Relaxed structures: Pnnm FeAs2(010) on Pnma Ca2GeO4(010)

4 cells of FeAs2(010) on 1 of Ca2GeO4(010), with [100] along [001]; the film is strained by −0.1% and −0.9% in the plane and +0.3% along its normal. The learned potential PET-MAD placed the film on the substrate, for up to three pairs of terminations. DFT then relaxed up to 6 Å on each side of the interface, with the rest of the substrate held and the rest of the film rigid, and the same atoms of each slab alone.

The interface (64 As, 24 Ca, 32 Fe, 12 Ge and 48 O atoms), relaxed in r2SCAN+rVV10:
180
Lattice="5.2371 0 0 0 11.3542 0 0 0 57.6" pbc="T T F"
O 3.812 9.83 7.107
Ca 4.988 0.56 7.153
O 4.711 2.891 7.564
O 4.401 6.026 8.313
O 1.135 10.409 8.407
Ge 5.043 4.382 8.524
Ca 5.108 8.162 8.529
Ge 2.886 10.291 8.515
O 1.52 4.49 8.686
O 3.558 0.561 8.787
Ca 2.704 2.634 8.923
O 3.619 9.378 9.856
O 4.139 3.944 10.04
Ca 2.712 5.812 10.011
Ca 5.197 11.231 10.312
O 1.077 7.643 10.481
O 1.396 1.783 10.566
O 3.982 1.031 11.914
Ge 2.241 1.061 11.937
Ca 5.233 3.231 11.914
O 1.18 5.205 11.851
Ge 0.38 6.785 11.875
O 3.871 6.766 11.886
Ca 2.645 8.812 11.948
O 1.508 10.787 11.947
O 1.487 1.864 13.307
O 1.132 7.541 13.307
Ca 0 0 13.599
Ca 2.619 5.677 13.599
O 4.105 3.813 13.892
O 3.75 9.49 13.892
O 3.729 0.528 15.292
Ca 2.577 2.505 15.292
O 1.386 4.622 15.292
Ge 4.877 4.583 15.292
O 4.126 6.205 15.292
Ca 0.042 8.182 15.292
O 1.232 10.299 15.292
Ge 2.979 10.26 15.292
O 4.105 3.813 16.692
O 3.75 9.49 16.692
Ca 0 0 16.984
Ca 2.619 5.677 16.984
O 1.487 1.864 17.276
O 1.132 7.541 17.276
Ge 2.258 1.094 18.676
O 4.005 1.055 18.676
Ca 5.195 3.172 18.676
O 1.111 5.149 18.676
O 3.851 6.732 18.676
Ge 0.36 6.771 18.676
Ca 2.66 8.849 18.676
O 1.508 10.826 18.676
O 1.487 1.864 20.076
O 1.132 7.541 20.076
Ca 0 0 20.369
Ca 2.619 5.677 20.369
O 4.105 3.813 20.661
O 3.75 9.49 20.661
O 1.367 4.633 22.047
Ge 4.864 4.625 22.02
O 4.153 6.262 21.976
Ca 0.042 8.239 22.015
O 3.784 0.508 22.089
Ca 2.583 2.455 22.111
O 1.248 10.311 22.089
Ge 2.994 10.277 22.07
O 4.011 3.931 23.405
O 3.728 9.447 23.457
Ca 2.6 5.848 23.593
O 1.438 1.748 24.046
Ca 0.021 11.237 23.959
O 1.104 7.677 24.06
Ca 0.007 3.097 25.107
O 3.964 1.269 25.172
O 1.026 5.16 25.18
O 3.839 6.726 25.324
Ge 0.345 6.795 25.39
Ca 2.644 8.879 25.411
Ge 2.278 1.173 25.546
O 1.653 10.887 25.728
O 1.723 2.34 26.789
Ca 2.516 5.23 26.759
O 1.374 7.359 26.775
As 4.586 0.56 27.98
As 4.58 9.155 27.988
As 4.594 3.478 28.087
As 4.585 6.235 28.302
Fe 1.005 2.045 28.863
Fe 0.961 7.683 28.927
Fe 0.992 10.555 28.976
Fe 0.965 4.843 29.158
As 2.734 9.13 29.643
As 2.745 0.616 29.657
As 2.719 3.42 29.713
As 2.657 6.301 29.82
As 0.094 2.025 31.02
As 0.091 7.743 31.07
As 0.095 10.566 31.057
As 0.087 4.882 31.193
Fe 3.645 0.63 31.876
Fe 3.651 3.446 31.893
Fe 3.634 6.321 31.934
Fe 3.649 9.142 31.871
As 1.951 2.036 32.689
As 1.954 7.742 32.714
As 1.969 10.566 32.696
As 1.994 4.878 32.759
As 4.575 0.634 34.052
As 4.575 3.473 34.052
As 4.575 6.311 34.052
As 4.575 9.15 34.052
Fe 1.024 2.046 34.874
Fe 1.024 4.885 34.874
Fe 1.024 7.723 34.874
Fe 1.024 10.562 34.874
As 2.708 0.63 35.694
As 2.708 3.469 35.694
As 2.708 6.307 35.694
As 2.708 9.146 35.694
As 0.087 2.05 37.035
As 0.087 4.889 37.035
As 0.087 7.728 37.035
As 0.087 10.566 37.035
Fe 3.641 0.628 37.858
Fe 3.641 3.466 37.858
Fe 3.641 6.305 37.858
Fe 3.641 9.143 37.858
As 1.953 2.05 38.678
As 1.953 4.889 38.678
As 1.953 7.728 38.678
As 1.953 10.566 38.678
As 4.575 0.634 40.021
As 4.575 3.473 40.021
As 4.575 6.311 40.021
As 4.575 9.15 40.021
Fe 1.024 2.046 40.843
Fe 1.024 4.885 40.843
Fe 1.024 7.723 40.843
Fe 1.024 10.562 40.843
As 2.708 0.63 41.663
As 2.708 3.469 41.663
As 2.708 6.307 41.663
As 2.708 9.146 41.663
As 0.087 2.05 43.004
As 0.087 4.889 43.004
As 0.087 7.728 43.004
As 0.087 10.566 43.004
Fe 3.641 0.628 43.827
Fe 3.641 3.466 43.827
Fe 3.641 6.305 43.827
Fe 3.641 9.143 43.827
As 1.953 2.05 44.647
As 1.953 4.889 44.647
As 1.953 7.728 44.647
As 1.953 10.566 44.647
As 4.59 0.63 45.967
As 4.59 3.469 45.967
As 4.59 6.307 45.967
As 4.59 9.146 45.967
Fe 1.018 2.049 46.787
Fe 1.018 4.888 46.787
Fe 1.018 7.726 46.787
Fe 1.018 10.565 46.787
As 2.701 0.63 47.577
As 2.701 3.469 47.577
As 2.701 6.307 47.577
As 2.701 9.146 47.577
As 0.061 2.05 48.963
As 0.061 4.889 48.963
As 0.061 7.728 48.963
As 0.061 10.566 48.963
Fe 3.571 0.629 49.652
Fe 3.571 3.467 49.652
Fe 3.571 6.306 49.652
Fe 3.571 9.144 49.652
As 1.963 2.054 50.619
As 1.963 4.893 50.619
As 1.963 7.731 50.619
As 1.963 10.57 50.619

The strained slab of Pnnm FeAs2(010) alone (64 As and 32 Fe atoms), relaxed in r2SCAN+rVV10:
96
Lattice="5.2371 0 0 0 11.3542 0 0 0 35.84" pbc="T T F"
As 4.601 0.662 6.582
As 4.601 3.501 6.582
As 4.601 6.339 6.582
As 4.601 9.178 6.582
Fe 0.961 2.082 7.61
Fe 0.961 4.92 7.61
Fe 0.961 7.759 7.61
Fe 0.961 10.597 7.61
As 2.716 0.662 8.265
As 2.716 3.501 8.265
As 2.716 6.339 8.265
As 2.716 9.178 8.265
As 0.072 2.081 9.665
As 0.072 4.92 9.665
As 0.072 7.758 9.665
As 0.072 10.597 9.665
Fe 3.632 0.662 10.465
Fe 3.632 3.501 10.465
Fe 3.632 6.339 10.465
Fe 3.632 9.178 10.465
As 1.956 2.081 11.286
As 1.956 4.919 11.286
As 1.956 7.758 11.286
As 1.956 10.596 11.286
As 4.562 0.666 12.623
As 4.562 3.504 12.623
As 4.562 6.343 12.623
As 4.562 9.181 12.623
Fe 1.01 2.078 13.445
Fe 1.01 4.917 13.445
Fe 1.01 7.755 13.445
Fe 1.01 10.594 13.445
As 2.695 0.662 14.266
As 2.695 3.5 14.266
As 2.695 6.339 14.266
As 2.695 9.178 14.266
As 0.074 2.082 15.607
As 0.074 4.921 15.607
As 0.074 7.759 15.607
As 0.074 10.598 15.607
Fe 3.628 0.659 16.43
Fe 3.628 3.498 16.43
Fe 3.628 6.336 16.43
Fe 3.628 9.175 16.43
As 1.94 2.082 17.249
As 1.94 4.921 17.249
As 1.94 7.759 17.249
As 1.94 10.598 17.249
As 4.562 0.666 18.592
As 4.562 3.504 18.592
As 4.562 6.343 18.592
As 4.562 9.181 18.592
Fe 1.01 2.078 19.414
Fe 1.01 4.917 19.414
Fe 1.01 7.755 19.414
Fe 1.01 10.594 19.414
As 2.695 0.662 20.234
As 2.695 3.5 20.234
As 2.695 6.339 20.234
As 2.695 9.178 20.234
As 0.074 2.082 21.575
As 0.074 4.921 21.575
As 0.074 7.759 21.575
As 0.074 10.598 21.575
Fe 3.628 0.659 22.398
Fe 3.628 3.498 22.398
Fe 3.628 6.336 22.398
Fe 3.628 9.175 22.398
As 1.94 2.082 23.218
As 1.94 4.921 23.218
As 1.94 7.759 23.218
As 1.94 10.598 23.218
As 4.577 0.662 24.538
As 4.577 3.501 24.538
As 4.577 6.339 24.538
As 4.577 9.178 24.538
Fe 1.005 2.081 25.358
Fe 1.005 4.919 25.358
Fe 1.005 7.758 25.358
Fe 1.005 10.596 25.358
As 2.688 0.661 26.148
As 2.688 3.5 26.148
As 2.688 6.339 26.148
As 2.688 9.177 26.148
As 0.048 2.082 27.535
As 0.048 4.921 27.535
As 0.048 7.759 27.535
As 0.048 10.598 27.535
Fe 3.557 0.66 28.223
Fe 3.557 3.499 28.223
Fe 3.557 6.337 28.223
Fe 3.557 9.176 28.223
As 1.95 2.086 29.19
As 1.95 4.924 29.19
As 1.95 7.763 29.19
As 1.95 10.601 29.19
